Relaxed surfaces of MoO3 (P31c)

Miller indices refer to the conventional cell with roughly a = 5.0 Å, c = 9.1 Å. A slab's termination, or an adsorbate's site, needn't be the most stable one. Unless it was free, the lattice is the bulk crystal's, which may come from another functional.

A (11-20) slab (20 Mo and 60 O atoms), relaxed in r2SCAN+U with the first 28 atoms held:
80
Lattice="8.6875 0 0 0 9.162 0 0 0 27.6975" pbc="T T F"
O 5.802 1.131 11.927
O 2.886 5.712 11.927
O 3.115 1.131 12.323
O 8.459 1.131 12.306
O 0.229 5.712 12.306
O 5.573 5.712 12.323
O 4.117 3.454 12.903
O 7.456 3.454 12.884
O 1.232 8.035 12.884
O 4.571 8.035 12.903
O 1.459 3.454 13.277
O 7.229 8.035 13.277
Mo 0 0.331 13.857
Mo 2.896 2.624 13.857
Mo 0 4.912 13.857
Mo 5.792 7.205 13.857
O 1.458 1.131 14.435
O 7.229 5.712 14.435
O 4.115 1.131 14.814
O 7.458 1.131 14.831
O 1.229 5.712 14.831
O 4.573 5.712 14.814
O 3.112 3.454 15.392
O 8.46 3.454 15.411
O 0.227 8.035 15.411
O 5.575 8.035 15.392
O 5.803 3.454 15.785
O 2.885 8.035 15.785
O 8.194 1.147 7.184
O 0.493 5.728 7.184
O 3.711 2.611 7.636
O 4.976 7.192 7.636
O 1.173 3.363 8.282
O 7.515 7.943 8.282
Mo 8.413 0.384 8.658
Mo 0.274 4.965 8.658
Mo 2.679 2.392 8.929
Mo 6.008 6.973 8.929
O 1.525 0.814 8.974
O 7.163 5.395 8.974
O 4.032 1.094 9.805
O 7.374 1.249 9.767
O 4.655 5.675 9.805
O 1.314 5.83 9.767
O 3.081 3.482 10.261
O 5.607 8.063 10.261
O 8.441 3.525 10.421
O 0.246 8.106 10.421
O 5.767 3.456 10.782
O 2.92 8.037 10.782
Mo 7.248 2.667 11.335
Mo 1.439 7.248 11.335
Mo 4.348 0.316 11.362
Mo 4.339 4.897 11.362
Mo 4.383 0.281 16.348
Mo 4.305 4.862 16.348
Mo 7.254 2.634 16.381
Mo 1.434 7.215 16.381
O 5.786 1.15 16.926
O 2.901 5.731 16.926
O 8.412 1.108 17.265
O 0.275 5.689 17.265
O 3.152 1.022 17.435
O 5.535 5.603 17.435
O 7.49 3.42 17.896
O 3.806 3.476 17.908
O 1.198 8.001 17.896
O 4.882 8.057 17.908
Mo 8.555 0.436 18.892
Mo 2.781 2.38 18.874
Mo 0.133 5.017 18.892
Mo 5.907 6.961 18.874
O 1.277 3.463 19.042
O 7.41 8.044 19.042
O 1.525 0.863 19.46
O 7.163 5.444 19.46
O 7.61 1.447 19.842
O 1.077 6.028 19.842
O 3.655 2.285 20.287
O 5.033 6.866 20.287

A (10-10) slab (12 Mo and 36 O atoms), relaxed in r2SCAN+U:
48
Lattice="5.0157 0 0 0 9.162 0 0 0 29.0373" pbc="T T F"
O 4.802 7.06 7.236
O 2.99 1.37 8.702
Mo 0.094 7.116 8.877
O 1.531 8.176 8.945
O 3.447 5.582 8.96
O 0.939 5.612 9.772
O 3.958 8.13 9.794
Mo 2.512 0.435 10.002
O 3.948 3.477 10.331
Mo 2.582 4.91 10.305
O 0.915 1.153 10.436
O 1.462 3.489 11.167
O 3.507 1.185 11.365
Mo 4.936 2.561 11.535
O 3.131 5.832 11.648
O 1.895 8.081 11.718
O 4.479 3.497 12.945
O 0.568 1.209 13.094
Mo 2.473 7.314 13.147
O 0.963 5.812 13.263
O 4.038 8.119 13.367
O 3.446 5.749 14.258
O 1.543 8.127 14.4
Mo 5.014 0.401 14.54
Mo 5.014 4.982 14.497
O 1.543 3.546 14.637
O 3.446 1.168 14.779
O 4.038 3.538 15.671
O 0.963 1.231 15.774
Mo 2.473 2.733 15.89
O 0.568 5.79 15.944
O 4.479 8.078 16.093
O 1.895 3.5 17.319
O 3.131 1.251 17.39
Mo 4.936 7.142 17.502
O 3.507 5.766 17.672
O 1.462 8.07 17.87
O 0.915 5.734 18.601
Mo 2.582 0.329 18.733
O 3.948 8.058 18.706
Mo 2.512 5.016 19.036
O 3.958 3.549 19.243
O 0.939 1.031 19.266
O 3.447 1.001 20.078
O 1.531 3.595 20.092
Mo 0.094 2.535 20.16
O 2.99 5.951 20.335
O 4.802 2.479 21.802

A (10-11) slab (12 Mo and 36 O atoms), relaxed in r2SCAN+U with the first 18 atoms held:
48
Lattice="5.0157 0 0 2.5079 10.1395 0 0 0 26.2108" pbc="T T F"
O 5.972 7.342 11.071
O 1.928 4.775 11.215
O 0.974 1.966 11.716
O 3.482 6.913 11.975
O 4.061 9.442 12.065
Mo 2.508 3.409 12.158
Mo 5.016 0.717 12.484
O 3.464 1.538 12.62
O 4.042 4.067 12.709
Mo 5.016 8.168 12.812
O 6.55 9.012 12.972
O 5.593 6.204 13.471
O 1.553 3.636 13.617
O 0.578 0.815 14.144
Mo 5.016 4.856 14.446
O 4.436 8.303 14.466
O 3.464 5.481 14.996
O 4.436 2.914 15.14
O 4.796 5.484 6.842
O 3.082 3.575 7.602
O 6.692 8.836 7.816
O 3.856 1.222 8.242
O 1.417 0.664 8.339
Mo 5.163 5.038 8.413
Mo 2.434 2.383 8.62
O 5.728 3.254 8.667
O 1.551 6.037 8.827
Mo 7.395 9.97 8.848
O 3.936 5.523 9.618
O 3.229 8.181 9.671
O 2.99 2.675 10.268
Mo 2.548 6.788 10.474
O 4.432 0.053 10.613
O 3.453 0.285 15.662
Mo 4.841 1.351 15.88
O 5.986 5.088 15.964
O 6.5 7.695 15.985
Mo 4.837 8.794 16.542
O 3.429 9.915 16.498
O 1.485 2.261 16.633
Mo 2.278 6.312 16.817
O 3.936 7.242 17.009
O 3.129 4.529 17.47
O 4.154 1.796 17.671
Mo 2.668 2.85 17.845
O 5.55 9.192 18.004
O 1.616 6.474 18.336
O 2.018 2.751 19.388

A (10-12) slab (32 Mo and 96 O atoms), relaxed in r2SCAN+U with the first 52 atoms held:
128
Lattice="10.0315 0 0 0 12.626 0 0 0 27.1881" pbc="T T F"
O 3.085 5.484 11.478
O 8.101 5.484 11.478
Mo 2.508 7.556 11.462
Mo 7.524 7.556 11.462
O 0.974 11.639 11.644
O 5.99 11.639 11.644
O 4.042 8.308 11.876
O 9.058 8.308 11.876
O 1.928 1.838 12.041
O 6.944 1.838 12.041
Mo 2.508 3.9 11.985
Mo 7.524 3.9 11.985
Mo 0 10.213 11.985
Mo 5.016 10.213 11.985
O 3.464 10.951 12.37
O 8.48 10.951 12.37
Mo 2.508 0.247 12.512
Mo 7.524 0.247 12.512
O 0.956 4.323 12.702
O 5.972 4.323 12.702
O 1.928 7.17 13.076
O 6.944 7.17 13.076
O 4.042 0.701 13.241
O 9.058 0.701 13.241
O 3.482 3.635 13.428
O 8.498 3.635 13.428
O 0.578 9.79 13.594
O 5.593 9.79 13.594
O 1.553 0.01 13.97
O 6.569 0.01 13.97
O 4.061 6.01 14.299
O 9.077 6.01 14.299
O 0.578 2.495 14.63
O 5.593 2.495 14.63
Mo 0 4.567 14.614
Mo 5.016 4.567 14.614
O 3.482 8.65 14.796
O 8.498 8.65 14.796
O 1.534 5.319 15.028
O 6.55 5.319 15.028
Mo 0 0.911 15.137
Mo 5.016 0.911 15.137
Mo 2.508 7.224 15.137
Mo 7.524 7.224 15.137
O 4.436 11.475 15.193
O 9.452 11.475 15.193
O 0.956 7.962 15.522
O 5.972 7.962 15.522
Mo 0 9.884 15.664
Mo 5.016 9.884 15.664
O 3.464 1.334 15.854
O 8.48 1.334 15.854
O 9.398 9.461 7.092
O 3.864 10.628 7.141
O 0.194 2.557 7.729
O 4.987 5.714 7.828
O 0.635 7.292 7.845
O 8.792 12.086 7.85
O 2.873 1.088 7.966
O 5.607 8.473 7.976
O 4.579 3.224 8.102
O 6.418 11.392 8.077
O 7.718 1.867 8.184
Mo 5.061 10.224 8.245
Mo 9.754 10.619 8.25
O 1.484 11.192 8.315
O 9.423 4.85 8.713
Mo 7.346 0.368 8.854
Mo 4.982 6.959 8.943
Mo 2.04 0.205 9.125
Mo 9.861 6.567 9.134
Mo 0.056 3.16 9.31
O 5.614 0.849 9.399
O 3.321 7.253 9.512
O 8.335 7.425 9.525
Mo 5.131 2.683 9.584
O 0.658 1.104 9.709
O 9.383 10.078 9.879
O 4.393 10.251 9.862
O 1.585 3.677 10.021
O 6.452 3.718 10.105
O 5.998 6.547 10.319
O 8.083 0.172 10.429
O 3.126 0.054 10.521
O 0.912 6.564 10.526
O 8.841 2.984 10.647
O 3.894 2.894 10.829
O 1.551 9.013 11.124
O 6.534 8.998 11.109
O 4.335 4.179 16.171
O 9.441 4.097 16.283
O 1.532 10.303 16.296
O 6.547 10.316 16.321
O 5.983 0.593 16.64
O 1.021 0.739 16.646
O 3.055 6.718 16.686
O 8.065 6.693 16.706
O 4.12 9.611 17.185
O 9.109 9.662 17.178
O 6.186 2.959 17.535
O 0.644 5.784 17.768
Mo 2.472 0.904 17.919
Mo 7.339 1.154 17.923
O 8.172 12.206 17.919
O 5.815 5.628 18.033
O 3.333 12.015 18.003
Mo 9.563 4.148 18.195
O 3.579 2.349 18.267
O 8.623 2.533 18.277
Mo 4.849 3.792 18.355
O 7.135 8.309 18.529
Mo 7.654 10.25 18.536
O 3.359 5.091 18.731
O 2.383 8.144 18.708
Mo 2.794 10.028 18.698
Mo 2.06 6.34 18.776
Mo 7.052 6.55 18.902
O 6.122 10.839 18.936
O 0.857 3.558 19.025
O 1.261 10.665 19.002
O 8.491 5.264 19.168
O 1.51 0.894 19.28
O 6.556 1.054 19.386
O 5.34 3.668 19.944
O 8.507 10.273 19.972
O 3.632 10.172 20.137
O 1.462 6.204 20.336
O 6.512 6.559 20.48
